Relaxed crystal structures

HfNbMn4 (P63mc), relaxed in r2SCAN:
{"group": "P6_3mc", "cell": {"a": 5.104, "c": 8.154}, "sites": [["Hf", "2b", "1/3", "2/3", 0.063], ["Nb", "2b", "1/3", "2/3", 0.4256], ["Mn", "2a", 0, 0, -0.0042], ["Mn", "6c", 0.829, 0.171, 0.2457]]}

HfNbMn4 (P63mc), relaxed in PBEsol:
{"group": "P6_3mc", "cell": {"a": 4.793, "c": 7.914}, "sites": [["Hf", "2b", "1/3", "2/3", 0.063], ["Nb", "2b", "1/3", "2/3", 0.4368], ["Mn", "2a", 0, 0, 0.0039], ["Mn", "6c", 0.829, 0.171, 0.2517]]}

HfNbMn3Fe (P63mc), relaxed in r2SCAN:
{"group": "P6_3mc", "cell": {"a": 4.967, "c": 8.054}, "sites": [["Hf", "2b", "1/3", "2/3", 0.063], ["Nb", "2b", "1/3", "2/3", 0.4333], ["Fe", "2a", 0, 0, -0.0012], ["Mn", "6c", 0.8314, 0.1686, 0.2488]]}

HfNbMn3Al (P63mc), relaxed in r2SCAN:
{"group": "P6_3mc", "cell": {"a": 5.082, "c": 8.318}, "sites": [["Hf", "2b", "1/3", "2/3", 0.063], ["Nb", "2b", "1/3", "2/3", 0.4305], ["Al", "2a", 0, 0, -0.0021], ["Mn", "6c", 0.8281, 0.1719, 0.2486]]}

HfNbMn3Ga (P63mc), relaxed in r2SCAN:
{"group": "P6_3mc", "cell": {"a": 5.092, "c": 8.263}, "sites": [["Hf", "2b", "1/3", "2/3", 0.063], ["Nb", "2b", "1/3", "2/3", 0.4298], ["Ga", "2a", 0, 0, -0.0017], ["Mn", "6c", 0.828, 0.172, 0.2491]]}

HfNbMn3Ge (P63mc), relaxed in r2SCAN:
{"group": "P6_3mc", "cell": {"a": 5.087, "c": 8.123}, "sites": [["Hf", "2b", "1/3", "2/3", 0.063], ["Nb", "2b", "1/3", "2/3", 0.4465], ["Ge", "2a", 0, 0, 0.0029], ["Mn", "6c", 0.8293, 0.1707, 0.2537]]}

HfNbMn4Al2 (P4/mmm), relaxed in r2SCAN:
{"group": "P4/mmm", "cell": {"a": 4.387, "c": 6.358}, "sites": [["Hf", "1a", 0, 0, 0], ["Nb", "1d", 0.5, 0.5, 0.5], ["Al", "1b", 0, 0, 0.5], ["Al", "1c", 0.5, 0.5, 0], ["Mn", "4i", 0, 0.5, 0.2618]]}

Hf2Nb2Mn6GaAl (P3m1), relaxed in r2SCAN:
{"group": "P3m1", "cell": {"a": 5.087, "c": 8.291}, "sites": [["Hf", "1b", "1/3", "2/3", 0.063], ["Hf", "1c", "2/3", "1/3", 0.5621], ["Nb", "1b", "1/3", "2/3", 0.4294], ["Nb", "1c", "2/3", "1/3", 0.93], ["Al", "1a", 0, 0, -0.0023], ["Ga", "1a", 0, 0, 0.4976], ["Mn", "3d", 0.8281, 0.1719, 0.249], ["Mn", "3d", 0.172, 0.828, 0.7478]]}

HfNbMn3Zn (P63mc), relaxed in r2SCAN:
{"group": "P6_3mc", "cell": {"a": 5.113, "c": 8.229}, "sites": [["Hf", "2b", "1/3", "2/3", 0.063], ["Nb", "2b", "1/3", "2/3", 0.4297], ["Zn", "2a", 0, 0, -0.0014], ["Mn", "6c", 0.8288, 0.1712, 0.2495]]}

Hf2Nb2Mn6GaAl (P-3m1), relaxed in r2SCAN:
{"group": "P-3m1", "cell": {"a": 5.086, "c": 8.283}, "sites": [["Hf", "2d", "1/3", "2/3", 0.0714], ["Nb", "2d", "1/3", "2/3", 0.4392], ["Ga", "1a", 0, 0, 0], ["Al", "1b", 0, 0, 0.5], ["Mn", "6i", 0.8278, 0.1722, 0.2519]]}

Hf2Nb2Mn6GaAl (R3m), relaxed in r2SCAN:
{"group": "R3m", "cell": {"a": 5.065, "c": 25.114}, "sites": [["Hf", "3a", 0, 0, 0.1875], ["Hf", "3a", 0, 0, 0.6879], ["Nb", "3a", 0, 0, 0.3096], ["Nb", "3a", 0, 0, 0.8096], ["Al", "3a", 0, 0, -0.0004], ["Ga", "3a", 0, 0, 0.4996], ["Mn", "9b", 0.5005, 0.4995, 0.2495], ["Mn", "9b", 0.5004, 0.4996, 0.7498]]}
